Relaxed structures: Fm-3m Al(111) on R-3 MgPSe3(0001)

21 cells of Al(111) on 4 of MgPSe3(0001), with [5-1-4] along [1-210]; the film is strained by −0.8% and −0.8% in the plane and +0.8% along its normal. The learned potential PET-MAD placed the film on the substrate, for up to three pairs of terminations. DFT then relaxed up to 6 Å on each side of the interface, with the rest of the substrate held and the rest of the film rigid, and the same atoms of each slab alone.

The interface (Al126Mg24P24Se72), relaxed in r2SCAN+rVV10:
246
Lattice="12.7836 0 0 -6.3918 11.0709 0 0 0 44.8" pbc="T T F"
Se 4.251 0.018 6.874
Se 10.643 0.018 6.874
Se 1.085 1.837 6.873
Se 7.476 1.837 6.873
Se 4.244 3.675 6.874
Se 10.636 3.675 6.874
Se 1.055 5.553 6.874
Se 7.447 5.553 6.874
Se -2.111 7.373 6.873
Se 4.281 7.373 6.873
Se 1.048 9.21 6.874
Se 7.44 9.21 6.874
P 3.195 1.844 7.476
P 9.586 1.844 7.476
P -0.001 7.38 7.476
P 6.39 7.38 7.476
Mg 6.388 0.001 8.598
Mg 12.78 0.001 8.598
Mg -0.004 3.691 8.58
Mg 6.388 3.691 8.58
Mg 3.192 5.537 8.598
Mg 9.584 5.537 8.598
Mg -3.199 9.227 8.58
Mg 3.192 9.227 8.58
P 3.195 1.847 9.689
P 9.587 1.847 9.689
P -0.001 7.382 9.689
P 6.391 7.382 9.689
Se 2.148 0.017 10.295
Se 8.54 0.017 10.295
Se 5.304 1.856 10.298
Se 11.695 1.856 10.298
Se 2.131 3.669 10.294
Se 8.523 3.669 10.294
Se -1.048 5.552 10.295
Se 5.344 5.552 10.295
Se 2.108 7.391 10.298
Se 8.499 7.391 10.298
Se -1.064 9.204 10.294
Se 5.327 9.204 10.294
Se 1.035 1.837 13.582
Se 7.427 1.837 13.582
Se -2.122 3.72 13.582
Se 4.269 3.72 13.582
Se 1.087 5.513 13.582
Se 7.479 5.513 13.582
Se -2.161 7.373 13.582
Se 4.231 7.373 13.582
Se -5.318 9.256 13.582
Se 1.073 9.256 13.582
Se -2.109 11.049 13.582
Se 4.283 11.049 13.582
P 0 0 14.186
P 6.392 0 14.186
P -3.196 5.535 14.186
P 3.196 5.535 14.186
Mg 3.196 1.845 15.268
Mg 9.588 1.845 15.268
Mg 0 3.69 15.318
Mg 6.392 3.69 15.318
Mg 0 7.381 15.268
Mg 6.392 7.381 15.268
Mg -3.196 9.226 15.318
Mg 3.196 9.226 15.318
P 0 0 16.401
P 6.392 0 16.401
P -3.196 5.535 16.401
P 3.196 5.535 16.401
Se 2.109 0.022 17.005
Se 8.501 0.022 17.005
Se 5.318 1.815 17.005
Se 11.71 1.815 17.005
Se 2.161 3.698 17.005
Se 8.553 3.698 17.005
Se -1.087 5.558 17.005
Se 5.305 5.558 17.005
Se 2.122 7.351 17.005
Se 8.514 7.351 17.005
Se -1.035 9.234 17.005
Se 5.357 9.234 17.005
Se -2.038 3.559 20.067
Se 1.055 5.546 20.166
Se 4.293 7.403 20.246
Se -2.246 7.499 20.249
Se -5.277 9.3 20.234
Se 1.235 1.933 20.297
Se 7.372 1.906 20.302
Se 7.376 5.494 20.282
Se 1.211 9.191 20.37
Se 4.206 10.943 20.364
Se -2.171 11.031 20.488
Se 4.266 3.724 20.581
P 0.021 3.714 20.824
P 6.419 3.722 21.156
P 3.288 9.086 21.22
P -3.292 9.239 21.177
Mg 9.638 5.385 21.656
Mg 0.002 0.169 21.753
Mg 9.579 1.753 21.822
Mg -0.138 7.398 21.759
Mg 3.109 5.712 21.942
Mg 6.483 7.533 21.912
Mg 0.111 10.986 21.941
Mg 3.329 1.84 22.085
P 0.216 3.809 22.991
P 6.544 3.805 23.414
Se -1.143 5.527 23.436
Se -1.045 2.026 23.522
Se 8.768 3.527 23.51
Se 8.624 7.007 23.531
Se 4.931 6.462 23.631
P -3.509 9.207 23.566
Se 6.091 9.62 23.643
Se 5.617 1.749 23.662
Se 1.603 7.327 23.664
P 3.455 8.769 23.676
Se -1.214 9.256 23.665
Se 2.234 10.896 23.673
Se 2.253 0.99 24.329
Se 2.966 4.197 24.746
Al 5.389 6.456 26.112
Al 8.124 6.859 26.093
Al 6.28 9.06 26.061
Al 1.684 10.607 26.134
Al 6.236 1.602 26.217
Al -1.126 2.655 26.178
Al 0.801 7.91 26.189
Al -1.016 9.986 26.197
Al 0.723 0.577 26.306
Al 3.559 8.536 26.314
Al -3.781 9.441 26.33
Al 3.594 0.989 26.394
Al 8.94 2.161 26.387
Al 1.525 3.157 26.417
Al 7.13 4.301 26.393
Al 9.881 4.765 26.43
Al -0.231 5.312 26.364
Al 10.807 0.08 26.451
Al 4.527 3.715 26.534
Al 2.59 5.924 26.45
Al -1.947 7.386 26.463
Al 6.528 0.02 28.648
Al 1.976 1.584 28.625
Al 6.544 7.422 28.622
Al 1.971 8.999 28.639
Al -5.361 10.039 28.639
Al 9.232 0.55 28.68
Al 11.997 1.113 28.704
Al 4.707 2.11 28.724
Al 7.417 2.664 28.697
Al 10.17 3.194 28.706
Al 0.119 3.733 28.72
Al 2.872 4.258 28.678
Al 5.638 4.813 28.727
Al 8.348 5.327 28.702
Al -1.677 5.835 28.726
Al 1.056 6.385 28.699
Al 3.843 6.908 28.671
Al -3.539 7.934 28.675
Al -0.755 8.494 28.675
Al 4.718 9.525 28.683
Al -2.609 10.544 28.685
Al 2.246 0.03 31.014
Al 4.985 0.557 31.014
Al 7.725 1.084 31.014
Al 10.464 1.611 31.014
Al 0.42 2.138 31.014
Al 3.159 2.666 31.014
Al 5.899 3.193 31.014
Al 8.638 3.72 31.014
Al -1.406 4.247 31.014
Al 1.333 4.774 31.014
Al 4.072 5.301 31.014
Al 6.812 5.829 31.014
Al -3.233 6.356 31.014
Al -0.493 6.883 31.014
Al 2.246 7.41 31.014
Al 4.985 7.937 31.014
Al 7.725 8.465 31.014
Al -2.32 8.992 31.014
Al 0.42 9.519 31.014
Al 3.159 10.046 31.014
Al 5.898 10.573 31.014
Al 10.768 0.03 33.33
Al 0.724 0.557 33.33
Al 3.464 1.084 33.33
Al 6.203 1.611 33.33
Al 8.942 2.138 33.33
Al -1.102 2.666 33.33
Al 1.637 3.193 33.33
Al 4.377 3.72 33.33
Al 7.116 4.247 33.33
Al 9.855 4.774 33.33
Al -0.189 5.301 33.33
Al 2.55 5.829 33.33
Al 5.29 6.356 33.33
Al 8.029 6.883 33.33
Al -2.015 7.41 33.33
Al 0.724 7.937 33.33
Al 3.464 8.465 33.33
Al 6.203 8.992 33.33
Al -3.841 9.519 33.33
Al -1.102 10.046 33.33
Al 1.637 10.573 33.33
Al 6.513 0.03 35.639
Al 9.252 0.557 35.639
Al 11.991 1.084 35.639
Al 1.947 1.612 35.639
Al 4.686 2.139 35.639
Al 7.426 2.666 35.639
Al 10.165 3.193 35.639
Al 0.121 3.72 35.639
Al 2.86 4.247 35.639
Al 5.599 4.775 35.639
Al 8.339 5.302 35.639
Al -1.706 5.829 35.639
Al 1.034 6.356 35.639
Al 3.773 6.883 35.639
Al 6.513 7.411 35.639
Al -3.532 7.938 35.639
Al -0.792 8.465 35.639
Al 1.947 8.992 35.639
Al 4.686 9.519 35.639
Al -5.358 10.047 35.639
Al -2.619 10.574 35.639
Al 2.256 0.025 37.97
Al 4.995 0.552 37.97
Al 7.734 1.079 37.97
Al 10.474 1.606 37.97
Al 0.429 2.133 37.97
Al 3.169 2.66 37.97
Al 5.908 3.188 37.97
Al 8.648 3.715 37.97
Al -1.397 4.242 37.97
Al 1.343 4.769 37.97
Al 4.082 5.296 37.97
Al 6.821 5.824 37.97
Al -3.223 6.351 37.97
Al -0.484 6.878 37.97
Al 2.256 7.405 37.97
Al 4.995 7.932 37.97
Al 7.734 8.46 37.97
Al -2.31 8.987 37.97
Al 0.43 9.514 37.97
Al 3.169 10.041 37.97
Al 5.908 10.568 37.97

The strained slab of Fm-3m Al(111) alone (Al126), relaxed in r2SCAN+rVV10:
126
Lattice="12.7836 0 0 -6.3918 11.0709 0 0 0 25.6" pbc="T T F"
Al 10.81 0.013 7.002
Al 0.766 0.54 7.002
Al 3.505 1.068 7.002
Al 6.244 1.595 7.002
Al 8.983 2.122 7.002
Al -1.061 2.649 7.002
Al 1.679 3.176 7.002
Al 4.418 3.704 7.002
Al 7.157 4.231 7.002
Al 9.897 4.758 7.002
Al -0.148 5.285 7.002
Al 2.592 5.812 7.002
Al 5.331 6.339 7.002
Al 8.07 6.867 7.002
Al -1.974 7.394 7.002
Al 0.765 7.921 7.002
Al 3.505 8.448 7.002
Al 6.244 8.975 7.002
Al -3.8 9.503 7.002
Al -1.061 10.03 7.002
Al 1.679 10.557 7.002
Al 6.551 0.02 9.332
Al 9.29 0.548 9.332
Al 12.03 1.075 9.332
Al 1.986 1.602 9.332
Al 4.725 2.129 9.332
Al 7.464 2.656 9.332
Al 10.204 3.183 9.332
Al 0.159 3.711 9.332
Al 2.899 4.238 9.332
Al 5.638 4.765 9.332
Al 8.377 5.292 9.332
Al -1.667 5.819 9.332
Al 1.072 6.347 9.332
Al 3.812 6.874 9.332
Al 6.551 7.401 9.332
Al -3.493 7.928 9.332
Al -0.754 8.455 9.332
Al 1.986 8.983 9.332
Al 4.725 9.51 9.332
Al -5.319 10.037 9.332
Al -2.58 10.564 9.332
Al 2.287 0.025 11.642
Al 5.027 0.552 11.642
Al 7.766 1.079 11.642
Al 10.505 1.606 11.642
Al 0.461 2.133 11.642
Al 3.2 2.66 11.642
Al 5.94 3.188 11.642
Al 8.679 3.715 11.642
Al -1.365 4.242 11.642
Al 1.374 4.769 11.642
Al 4.113 5.296 11.642
Al 6.853 5.823 11.642
Al -3.192 6.351 11.642
Al -0.452 6.878 11.642
Al 2.287 7.405 11.642
Al 5.026 7.932 11.642
Al 7.766 8.46 11.642
Al -2.278 8.987 11.642
Al 0.461 9.514 11.642
Al 3.2 10.041 11.642
Al 5.94 10.568 11.642
Al 10.81 0.025 13.958
Al 0.765 0.552 13.958
Al 3.505 1.079 13.958
Al 6.244 1.606 13.958
Al 8.983 2.133 13.958
Al -1.061 2.66 13.958
Al 1.678 3.188 13.958
Al 4.418 3.715 13.958
Al 7.157 4.242 13.958
Al 9.896 4.769 13.958
Al -0.148 5.296 13.958
Al 2.591 5.823 13.958
Al 5.331 6.351 13.958
Al 8.07 6.878 13.958
Al -1.974 7.405 13.958
Al 0.765 7.932 13.958
Al 3.505 8.46 13.958
Al 6.244 8.987 13.958
Al -3.8 9.514 13.958
Al -1.061 10.041 13.958
Al 1.678 10.568 13.958
Al 6.554 0.025 16.267
Al 9.293 0.552 16.267
Al 12.032 1.079 16.267
Al 1.988 1.607 16.267
Al 4.727 2.134 16.267
Al 7.467 2.661 16.267
Al 10.206 3.188 16.267
Al 0.162 3.715 16.267
Al 2.901 4.242 16.267
Al 5.64 4.77 16.267
Al 8.38 5.297 16.267
Al -1.664 5.824 16.267
Al 1.075 6.351 16.267
Al 3.814 6.878 16.267
Al 6.554 7.405 16.267
Al -3.491 7.933 16.267
Al -0.751 8.46 16.267
Al 1.988 8.987 16.267
Al 4.727 9.514 16.267
Al -5.317 10.041 16.267
Al -2.578 10.569 16.267
Al 2.297 0.019 18.598
Al 5.036 0.547 18.598
Al 7.775 1.074 18.598
Al 10.515 1.601 18.598
Al 0.471 2.128 18.598
Al 3.21 2.655 18.598
Al 5.949 3.182 18.598
Al 8.689 3.71 18.598
Al -1.356 4.237 18.598
Al 1.384 4.764 18.598
Al 4.123 5.291 18.598
Al 6.862 5.819 18.598
Al -3.182 6.346 18.598
Al -0.443 6.873 18.598
Al 2.297 7.4 18.598
Al 5.036 7.927 18.598
Al 7.775 8.454 18.598
Al -2.269 8.982 18.598
Al 0.471 9.509 18.598
Al 3.21 10.036 18.598
Al 5.949 10.563 18.598
